Relaxed structures: R-3m Y2C(0001) on P63/mmc Ti2AlC(0001)

3 cells of Y2C(0001) on 4 of Ti2AlC(0001), with [1-100] along [11-20]; the film is strained by −2.4% and −2.4% in the plane and +1.5% along its normal. The learned potential PET-MAD placed the film on the substrate, for up to three pairs of terminations. DFT then relaxed up to 6 Å on each side of the interface, with the rest of the substrate held and the rest of the film rigid, and the same atoms of each slab alone.

The interface (8 Al, 14 C, 16 Ti and 12 Y atoms), relaxed in r2SCAN+rVV10:
50
Lattice="6.104 0 0 -3.052 5.2862 0 0 0 38.4" pbc="T T F"
Al 0.006 1.76 7.532
Al 3.058 1.76 7.532
Al -1.52 4.403 7.532
Al 1.532 4.403 7.532
Ti 1.527 0.881 9.765
Ti 4.579 0.881 9.765
Ti 0.001 3.524 9.765
Ti 3.053 3.524 9.765
C -1.525 2.642 10.928
C 1.527 2.642 10.928
C -3.051 5.285 10.928
C 0.001 5.285 10.928
Ti 0.001 1.762 12.074
Ti 3.053 1.762 12.074
Ti -1.525 4.405 12.074
Ti 1.527 4.405 12.074
Al 1.526 0.881 14.323
Al 4.578 0.881 14.323
Al 0 3.524 14.323
Al 3.052 3.524 14.323
Ti 0 1.763 16.596
Ti 3.05 1.76 16.594
Ti -1.523 4.404 16.595
Ti 1.521 4.403 16.594
C 4.579 2.639 17.746
C 3.05 5.285 17.739
C 1.53 2.645 17.753
C -0.005 5.283 17.754
Ti 1.513 0.89 18.879
Ti 4.568 0.866 18.871
Ti 0.002 3.512 18.891
Ti 3.075 3.533 18.871
Y 5.218 1.49 21.9
Y 2.185 3.258 21.898
Y -0.875 5.034 21.888
C 3.191 1.505 23.306
C 0.14 3.267 23.267
C 3.194 5.029 23.3
Y 1.157 1.502 24.619
Y 4.214 3.265 24.622
Y 1.158 5.021 24.621
Y 3.175 1.475 28.098
Y 0.123 3.237 28.098
Y 3.175 4.999 28.098
C 1.136 1.476 29.489
C 4.188 3.238 29.489
C 1.136 5 29.489
Y 5.21 1.477 30.825
Y 2.158 3.239 30.825
Y -0.894 5.001 30.825

The strained slab of R-3m Y2C(0001) alone (6 C and 12 Y atoms), relaxed in r2SCAN+rVV10:
18
Lattice="6.104 0 0 -3.052 5.2862 0 0 0 22.4" pbc="T T F"
Y -0.859 1.497 6.85
Y 2.193 3.259 6.85
Y -0.86 5.021 6.85
C 3.21 1.498 8.121
C 0.158 3.26 8.121
C -2.894 5.022 8.122
Y 1.176 1.501 9.56
Y -1.876 3.263 9.56
Y 1.176 5.025 9.56
Y 3.173 1.533 12.924
Y 0.121 3.295 12.924
Y 3.173 5.057 12.924
C 1.134 1.534 14.316
C 4.186 3.296 14.316
C 1.134 5.058 14.316
Y 5.208 1.535 15.651
Y 2.156 3.297 15.651
Y -0.896 5.059 15.651

The interface (8 Al, 14 C, 16 Ti and 12 Y atoms), relaxed in r2SCAN+rVV10:
50
Lattice="6.104 0 0 -3.052 5.2862 0 0 0 38.4" pbc="T T F"
Ti 0.001 1.76 7.668
Ti 3.053 1.76 7.668
Ti -1.525 4.403 7.668
Ti 1.527 4.403 7.668
C -1.524 2.64 8.819
C 1.528 2.64 8.819
C -3.05 5.283 8.819
C 0.002 5.283 8.819
Ti 1.529 0.878 9.967
Ti 4.581 0.878 9.967
Ti 0.003 3.522 9.967
Ti 3.055 3.522 9.967
Al 0 1.762 12.226
Al 3.052 1.762 12.226
Al -1.526 4.405 12.226
Al 1.526 4.405 12.226
Ti 1.528 0.88 14.499
Ti 4.576 0.878 14.5
Ti -0.002 3.524 14.499
Ti 3.051 3.523 14.498
C 0.012 0 15.644
C 4.569 2.63 15.646
C 1.515 2.654 15.645
C 3.05 0 15.653
Ti -0.004 1.761 16.786
Ti 3.011 1.766 16.793
Ti -1.514 4.371 16.793
Ti 1.545 4.437 16.794
Al 1.383 0.602 19.073
Al 4.403 1.141 19.075
Al 0.316 3.534 19.074
Al 3.05 3.527 19.133
Y 2.068 1.809 21.777
Y -1.082 3.537 21.777
Y 2.049 5.231 21.777
C 3.048 0.003 23.162
C -0.005 1.766 23.152
C 3.047 3.527 23.223
Y 1.019 0.02 24.491
Y 4.075 1.749 24.49
Y 0.992 3.522 24.491
Y -0.019 1.751 27.994
Y 3.033 3.513 27.994
Y -0.019 5.275 27.994
C 4.047 1.752 29.386
C 0.995 3.514 29.386
C -2.057 5.276 29.386
Y 2.016 1.753 30.721
Y -1.036 3.515 30.721
Y 2.016 5.277 30.721
